Relaxed structures from a DFT study of Al on Si's site at the C core of the Lomer edge dislocation in SiC (F-43m)

They can include metastable forms and reference structures, such as a clean host or a free molecule. Learned potentials proposed many of the starting structures, and made any amorphous part.

The host alone in the dipole's cell (280 C and 280 Si atoms), relaxed in r2SCAN:
560
Lattice="15.3561 -15.482 -1.5404 15.3562 15.482 1.5401 0 0 12.3218" pbc="T T T"
Si 15.314 -13.821 0
C 13.916 -12.653 0
C 16.969 -12.725 0
Si 15.747 -9.397 0
Si 18.828 -9.443 0
Si 12.737 -9.32 0
Si 9.729 -9.208 0
C 20.432 -8.353 0
C 14.276 -8.265 0
C 17.314 -8.305 0
C 8.187 -8.196 0
C 11.27 -8.208 0
Si 6.649 -5.162 0
Si 9.726 -5.162 0
Si 12.734 -5.072 0
Si 15.731 -4.989 0
Si 18.82 -4.948 0
Si 21.966 -4.88 0
Si 25.121 -4.88 0
C 8.187 -4.177 0
C 5.178 -4.059 0
C 11.196 -4.059 0
C 14.164 -3.906 0
C 17.214 -3.86 0
C 20.339 -3.791 0
C 26.748 -3.791 0
C 23.544 -3.693 0
Si 7.037 -1.039 0
Si 9.337 -1.039 0
Si 4.177 -0.678 0
Si 12.198 -0.677 0
Si 1.125 -0.583 0
Si 15.25 -0.583 0
Si 18.355 -0.516 0
Si 28.733 -0.516 0
Si 21.55 -0.365 0
Si 25.537 -0.365 0
C 15.067 -14.906 1.54
Si 14.074 -11.564 1.54
Si 17.123 -11.632 1.54
C 18.76 -10.561 1.54
C 15.664 -10.49 1.54
C 12.677 -10.375 1.54
Si 8.187 -7.184 1.54
Si 11.272 -7.187 1.54
Si 14.287 -7.196 1.54
Si 17.325 -7.193 1.54
Si 20.435 -7.204 1.54
Si 23.543 -7.208 1.54
C 6.641 -6.177 1.54
C 9.734 -6.176 1.54
C 12.777 -6.118 1.54
C 15.787 -6.082 1.54
C 18.867 -6.075 1.54
C 21.988 -6.036 1.54
Si 8.187 -3.174 1.54
Si 5.25 -3.017 1.54
Si 11.124 -3.017 1.54
Si 14.04 -2.822 1.54
Si 17.096 -2.759 1.54
Si 20.256 -2.667 1.54
Si 26.832 -2.667 1.54
Si 23.544 -2.537 1.54
C 6.771 -2.049 1.54
C 9.603 -2.048 1.54
C 3.929 -1.759 1.54
C 12.445 -1.758 1.54
C 15.464 -1.671 1.54
C 18.559 -1.612 1.54
C 28.529 -1.612 1.54
C 21.771 -1.481 1.54
C 25.316 -1.481 1.54
Si 6.234 1.435 1.54
Si 10.141 1.435 1.54
Si 3.047 1.597 1.54
Si 13.327 1.597 1.54
Si 16.417 1.661 1.54
Si 19.438 1.758 1.54
Si 27.649 1.758 1.54
Si 22.255 2.085 1.54
Si 24.833 2.085 1.54
C 8.187 2.409 1.54
C 4.779 2.655 1.54
C 11.595 2.655 1.54
C 14.762 2.757 1.54
C 17.815 2.829 1.54
C 20.701 3.047 1.54
C 26.387 3.047 1.54
C 23.544 3.321 1.54
Si 6.622 5.945 1.54
Si 9.753 5.945 1.54
Si 12.903 6.039 1.54
Si 15.984 6.084 1.54
Si 18.994 6.162 1.54
Si 22.002 6.274 1.54
C 8.187 7.111 1.54
C 11.299 7.129 1.54
C 14.417 7.177 1.54
C 17.454 7.217 1.54
C 20.461 7.274 1.54
Si 18.996 10.41 1.54
Si 12.911 10.533 1.54
Si 16 10.493 1.54
C 14.516 11.621 1.54
C 17.567 11.575 1.54
Si 15.314 -13.821 3.081
C 13.916 -12.653 3.081
C 16.969 -12.725 3.08
Si 15.747 -9.397 3.08
Si 18.828 -9.443 3.08
Si 12.737 -9.32 3.081
Si 9.729 -9.208 3.081
C 20.432 -8.353 3.08
C 14.276 -8.265 3.081
C 17.314 -8.305 3.08
C 8.187 -8.196 3.081
C 11.27 -8.208 3.081
Si 6.649 -5.162 3.081
Si 9.726 -5.162 3.08
Si 12.734 -5.072 3.081
Si 15.731 -4.989 3.08
Si 18.82 -4.948 3.08
Si 21.966 -4.88 3.08
Si 25.121 -4.88 3.08
C 8.187 -4.177 3.081
C 5.178 -4.059 3.081
C 11.196 -4.059 3.081
C 14.164 -3.906 3.08
C 17.214 -3.86 3.08
C 20.339 -3.791 3.08
C 26.748 -3.791 3.08
C 23.544 -3.693 3.08
Si 7.037 -1.039 3.08
Si 9.337 -1.039 3.08
Si 4.177 -0.678 3.081
Si 12.198 -0.677 3.081
Si 1.125 -0.583 3.081
Si 15.25 -0.583 3.08
Si 18.355 -0.516 3.08
Si 28.733 -0.516 3.08
Si 21.55 -0.365 3.08
Si 25.537 -0.365 3.08
C 5.897 0.377 3.081
C 10.478 0.377 3.08
C 2.799 0.515 3.081
C 13.576 0.515 3.08
C 16.664 0.576 3.08
C 19.761 0.672 3.08
C 27.327 0.672 3.08
C 22.725 1.068 3.08
C 24.362 1.068 3.08
Si 8.187 3.577 3.081
Si 4.907 3.761 3.081
Si 11.468 3.761 3.08
Si 14.608 3.85 3.081
Si 17.657 3.917 3.08
Si 20.609 4.099 3.08
Si 26.478 4.099 3.08
Si 23.544 4.287 3.08
C 6.596 4.783 3.081
C 9.778 4.783 3.08
C 12.971 4.921 3.081
C 16.067 4.992 3.081
C 19.054 5.107 3.08
C 22.013 5.269 3.08
C 25.074 5.269 3.08
Si 11.296 8.278 3.081
Si 14.406 8.289 3.08
Si 17.444 8.285 3.08
Si 20.459 8.295 3.081
C 9.743 9.446 3.081
C 12.864 9.407 3.081
C 15.943 9.399 3.08
C 18.953 9.363 3.081
Si 14.635 12.723 3.081
Si 17.69 12.66 3.08
C 16.267 13.811 3.081
C 15.067 -14.906 4.621
Si 14.074 -11.564 4.621
Si 17.123 -11.632 4.621
C 18.76 -10.561 4.621
C 15.664 -10.49 4.621
C 12.677 -10.375 4.621
Si 8.187 -7.184 4.621
Si 11.272 -7.187 4.621
Si 14.287 -7.196 4.621
Si 17.325 -7.193 4.621
Si 20.435 -7.204 4.621
Si 23.543 -7.208 4.621
C 6.641 -6.177 4.621
C 9.734 -6.176 4.621
C 12.777 -6.118 4.621
C 15.787 -6.082 4.621
C 18.867 -6.075 4.621
C 21.988 -6.036 4.621
Si 8.187 -3.174 4.621
Si 5.25 -3.017 4.621
Si 11.124 -3.016 4.621
Si 14.04 -2.822 4.621
Si 17.096 -2.759 4.621
Si 20.256 -2.667 4.621
Si 26.832 -2.667 4.621
Si 23.544 -2.537 4.621
C 6.771 -2.048 4.621
C 9.603 -2.048 4.621
C 3.929 -1.759 4.621
C 12.445 -1.758 4.621
C 15.464 -1.671 4.621
C 18.559 -1.612 4.621
C 28.529 -1.612 4.621
C 21.771 -1.481 4.621
C 25.317 -1.481 4.621
Si 6.234 1.435 4.621
Si 10.141 1.435 4.621
Si 3.047 1.597 4.621
Si 13.327 1.597 4.621
Si 16.417 1.661 4.621
Si 19.438 1.757 4.621
Si 27.649 1.758 4.621
Si 22.255 2.085 4.621
Si 24.833 2.085 4.621
C 8.187 2.409 4.621
C 4.779 2.655 4.621
C 11.595 2.655 4.621
C 14.762 2.757 4.621
C 17.815 2.829 4.621
C 20.701 3.047 4.621
C 26.387 3.047 4.621
C 23.544 3.321 4.621
Si 6.622 5.945 4.621
Si 9.753 5.945 4.621
Si 12.903 6.039 4.621
Si 15.984 6.084 4.621
Si 18.994 6.162 4.621
Si 22.002 6.274 4.621
C 8.187 7.111 4.621
C 11.299 7.129 4.621
C 14.417 7.177 4.621
C 17.455 7.217 4.621
C 20.461 7.274 4.621
Si 18.996 10.41 4.621
Si 12.911 10.533 4.621
Si 16 10.493 4.621
C 14.516 11.621 4.621
C 17.567 11.575 4.621
Si 15.314 -13.821 6.161
C 13.916 -12.653 6.161
C 16.969 -12.725 6.161
Si 15.747 -9.397 6.161
Si 18.828 -9.443 6.161
Si 12.737 -9.32 6.161
Si 9.729 -9.208 6.161
C 20.432 -8.353 6.161
C 14.276 -8.265 6.161
C 17.314 -8.305 6.161
C 8.187 -8.196 6.161
C 11.27 -8.208 6.161
Si 6.649 -5.162 6.161
Si 9.726 -5.162 6.161
Si 12.734 -5.072 6.161
Si 15.731 -4.989 6.161
Si 18.82 -4.948 6.161
Si 21.966 -4.88 6.161
Si 25.121 -4.88 6.161
C 8.187 -4.177 6.161
C 5.178 -4.059 6.161
C 11.196 -4.059 6.161
C 14.164 -3.906 6.161
C 17.214 -3.86 6.161
C 20.339 -3.791 6.161
C 26.748 -3.791 6.161
C 23.544 -3.693 6.161
Si 7.037 -1.039 6.161
Si 9.337 -1.039 6.161
Si 4.177 -0.678 6.161
Si 12.197 -0.677 6.161
Si 1.125 -0.583 6.161
Si 15.25 -0.583 6.161
Si 18.355 -0.516 6.161
Si 28.733 -0.516 6.161
Si 21.55 -0.365 6.161
Si 25.537 -0.365 6.161
C 5.897 0.377 6.161
C 10.478 0.377 6.161
C 2.799 0.515 6.161
C 13.576 0.515 6.161
C 16.664 0.576 6.161
C 19.761 0.672 6.161
C 27.327 0.672 6.161
C 22.725 1.068 6.161
C 24.362 1.068 6.161
Si 8.187 3.577 6.161
Si 4.907 3.761 6.161
Si 11.468 3.761 6.161
Si 14.608 3.85 6.161
Si 17.657 3.917 6.161
Si 20.609 4.099 6.161
Si 26.478 4.099 6.161
Si 23.544 4.287 6.161
C 6.596 4.783 6.161
C 9.778 4.783 6.161
C 12.971 4.921 6.161
C 16.067 4.992 6.161
C 19.054 5.107 6.161
C 22.013 5.269 6.161
C 25.074 5.269 6.161
Si 11.296 8.278 6.161
Si 14.406 8.289 6.161
Si 17.444 8.285 6.161
Si 20.459 8.295 6.161
C 9.743 9.446 6.161
C 12.864 9.407 6.161
C 15.943 9.399 6.161
C 18.953 9.363 6.161
Si 14.635 12.723 6.161
Si 17.69 12.66 6.161
C 16.267 13.811 6.161
C 15.067 -14.906 7.701
Si 14.074 -11.564 7.701
Si 17.123 -11.632 7.701
C 18.76 -10.561 7.701
C 15.664 -10.49 7.701
C 12.677 -10.375 7.701
Si 8.187 -7.184 7.701
Si 11.272 -7.187 7.701
Si 14.287 -7.196 7.701
Si 17.325 -7.193 7.701
Si 20.435 -7.204 7.701
Si 23.543 -7.208 7.701
C 6.64 -6.177 7.701
C 9.734 -6.176 7.701
C 12.777 -6.118 7.701
C 15.787 -6.082 7.701
C 18.867 -6.075 7.701
C 21.988 -6.036 7.701
Si 8.187 -3.174 7.701
Si 5.25 -3.017 7.701
Si 11.124 -3.016 7.701
Si 14.04 -2.822 7.701
Si 17.096 -2.759 7.701
Si 20.256 -2.667 7.701
Si 26.832 -2.667 7.701
Si 23.544 -2.537 7.701
C 6.771 -2.049 7.701
C 9.603 -2.048 7.701
C 3.929 -1.759 7.701
C 12.445 -1.758 7.701
C 15.464 -1.671 7.701
C 18.559 -1.612 7.701
C 28.529 -1.612 7.701
C 21.771 -1.481 7.701
C 25.316 -1.481 7.701
Si 6.234 1.435 7.701
Si 10.141 1.435 7.701
Si 3.047 1.597 7.701
Si 13.327 1.597 7.701
Si 16.417 1.661 7.701
Si 19.438 1.757 7.701
Si 27.649 1.758 7.701
Si 22.255 2.085 7.701
Si 24.833 2.085 7.701
C 8.187 2.409 7.701
C 4.779 2.655 7.701
C 11.595 2.655 7.701
C 14.762 2.757 7.701
C 17.815 2.829 7.701
C 20.701 3.047 7.701
C 26.387 3.047 7.701
C 23.544 3.321 7.701
Si 6.622 5.945 7.701
Si 9.753 5.945 7.701
Si 12.903 6.039 7.701
Si 15.984 6.084 7.701
Si 18.994 6.162 7.701
Si 22.002 6.274 7.701
C 8.187 7.111 7.701
C 11.299 7.129 7.701
C 14.417 7.177 7.701
C 17.455 7.217 7.701
C 20.461 7.274 7.701
Si 18.996 10.41 7.701
Si 12.911 10.533 7.701
Si 16 10.493 7.701
C 14.516 11.621 7.701
C 17.567 11.575 7.701
Si 15.314 -13.821 9.241
C 13.916 -12.653 9.241
C 16.969 -12.725 9.241
Si 15.747 -9.397 9.241
Si 18.828 -9.443 9.241
Si 12.737 -9.32 9.241
Si 9.729 -9.208 9.241
C 20.432 -8.353 9.241
C 14.276 -8.265 9.241
C 17.314 -8.305 9.241
C 8.187 -8.196 9.241
C 11.27 -8.208 9.241
Si 6.649 -5.162 9.242
Si 9.726 -5.162 9.241
Si 12.734 -5.072 9.241
Si 15.731 -4.989 9.241
Si 18.82 -4.948 9.241
Si 21.966 -4.88 9.241
Si 25.121 -4.88 9.241
C 8.187 -4.177 9.242
C 5.178 -4.059 9.242
C 11.196 -4.059 9.241
C 14.164 -3.906 9.241
C 17.214 -3.86 9.241
C 20.339 -3.791 9.241
C 26.748 -3.791 9.241
C 23.544 -3.693 9.241
Si 7.037 -1.039 9.242
Si 9.337 -1.039 9.242
Si 4.177 -0.678 9.242
Si 12.197 -0.677 9.241
Si 1.125 -0.583 9.242
Si 15.25 -0.583 9.241
Si 18.355 -0.516 9.241
Si 28.733 -0.516 9.241
Si 21.55 -0.365 9.241
Si 25.537 -0.365 9.241
C 5.897 0.377 9.242
C 10.478 0.377 9.242
C 2.799 0.515 9.242
C 13.576 0.515 9.241
C 16.664 0.576 9.241
C 19.761 0.672 9.241
C 27.327 0.672 9.241
C 22.725 1.068 9.241
C 24.362 1.068 9.241
Si 8.187 3.577 9.242
Si 4.907 3.761 9.242
Si 11.468 3.761 9.241
Si 14.608 3.85 9.241
Si 17.657 3.917 9.241
Si 20.609 4.099 9.241
Si 26.478 4.099 9.241
Si 23.544 4.287 9.241
C 6.596 4.783 9.242
C 9.778 4.783 9.242
C 12.971 4.921 9.241
C 16.067 4.992 9.241
C 19.054 5.107 9.241
C 22.013 5.269 9.241
C 25.074 5.269 9.241
Si 11.296 8.278 9.241
Si 14.406 8.289 9.241
Si 17.444 8.285 9.241
Si 20.459 8.295 9.241
C 9.743 9.446 9.242
C 12.864 9.407 9.242
C 15.943 9.399 9.241
C 18.953 9.363 9.241
Si 14.635 12.723 9.241
Si 17.69 12.66 9.241
C 16.267 13.811 9.241
C 15.067 -14.906 10.782
Si 14.074 -11.565 10.782
Si 17.123 -11.632 10.782
C 18.76 -10.561 10.782
C 15.664 -10.49 10.782
C 12.677 -10.375 10.782
Si 8.187 -7.184 10.782
Si 11.272 -7.187 10.782
Si 14.287 -7.196 10.782
Si 17.325 -7.193 10.782
Si 20.435 -7.204 10.782
Si 23.543 -7.208 10.782
C 6.64 -6.177 10.782
C 9.734 -6.176 10.782
C 12.777 -6.118 10.782
C 15.787 -6.082 10.782
C 18.867 -6.075 10.782
C 21.988 -6.036 10.782
Si 8.187 -3.174 10.782
Si 5.25 -3.017 10.782
Si 11.124 -3.017 10.782
Si 14.04 -2.822 10.782
Si 17.096 -2.759 10.782
Si 20.256 -2.667 10.782
Si 26.832 -2.667 10.782
Si 23.544 -2.537 10.782
C 6.771 -2.049 10.782
C 9.603 -2.048 10.782
C 3.929 -1.759 10.782
C 12.445 -1.758 10.782
C 15.464 -1.671 10.782
C 18.559 -1.612 10.782
C 28.529 -1.612 10.782
C 21.771 -1.481 10.782
C 25.316 -1.481 10.782
Si 6.234 1.435 10.782
Si 10.141 1.435 10.782
Si 3.047 1.597 10.782
Si 13.327 1.597 10.782
Si 16.417 1.661 10.782
Si 19.438 1.757 10.782
Si 27.649 1.758 10.781
Si 22.255 2.085 10.782
Si 24.833 2.085 10.782
C 8.187 2.409 10.782
C 4.779 2.655 10.782
C 11.595 2.655 10.782
C 14.762 2.757 10.782
C 17.815 2.829 10.782
C 20.701 3.047 10.782
C 26.387 3.047 10.781
C 23.544 3.321 10.782
Si 6.622 5.945 10.782
Si 9.753 5.945 10.782
Si 12.903 6.039 10.782
Si 15.984 6.084 10.782
Si 18.994 6.162 10.782
Si 22.002 6.274 10.782
C 8.187 7.111 10.782
C 11.299 7.129 10.782
C 14.417 7.177 10.782
C 17.455 7.217 10.782
C 20.461 7.274 10.782
Si 18.996 10.41 10.782
Si 12.911 10.533 10.782
Si 16 10.493 10.782
C 14.516 11.621 10.782
C 17.567 11.575 10.782
C 5.897 0.377 12.322
C 10.478 0.377 12.322
C 2.799 0.515 12.322
C 13.576 0.515 12.322
C 16.664 0.576 12.322
C 19.761 0.672 12.322
C 27.327 0.672 12.322
C 22.725 1.068 12.322
C 24.362 1.068 12.322
Si 8.187 3.577 12.322
Si 4.907 3.761 12.322
Si 11.468 3.761 12.322
Si 14.608 3.85 12.322
Si 17.657 3.917 12.322
Si 20.609 4.099 12.322
Si 26.478 4.099 12.322
Si 23.544 4.287 12.322
C 6.596 4.783 12.322
C 9.778 4.783 12.322
C 12.971 4.921 12.322
C 16.067 4.992 12.322
C 19.054 5.107 12.322
C 22.013 5.269 12.322
C 25.074 5.269 12.322
Si 11.296 8.278 12.322
Si 14.406 8.289 12.322
Si 17.444 8.285 12.322
Si 20.459 8.295 12.322
C 9.743 9.446 12.322
C 12.864 9.407 12.322
C 15.943 9.399 12.322
C 18.953 9.363 12.322
Si 14.635 12.723 12.322
Si 17.69 12.66 12.322
C 16.267 13.811 12.322
